Relaxed crystal structures

BaMn2As2 (I4/mmm), relaxed in PBE:
{"group": "I4/mmm", "cell": {"a": 4.099, "c": 13.326}, "sites": [["Ba", "2a", 0, 0, 0], ["Mn", "4d", 0, 0.5, 0.25], ["As", "4e", 0, 0, 0.3579]]}

Na5Mn6As6 (Cmm2), relaxed in PBE:
{"group": "Cmm2", "cell": {"a": 5.715, "b": 17.147, "c": 7.168}, "sites": [["Mn", "8f", 0.2509, 0.0831, 0], ["Mn", "4c", 0.25, 0.25, 0.0091], ["As", "2a", 0, 0, 0.2022], ["As", "4e", 0, 0.3338, 0.2144], ["As", "4e", 0, 0.1675, 0.799], ["As", "2b", 0, 0.5, 0.7954], ["Na", "4e", 0, 0.3334, 0.6495], ["Na", "4e", 0, 0.1597, 0.3696], ["Na", "2b", 0, 0.5, 0.3716]]}
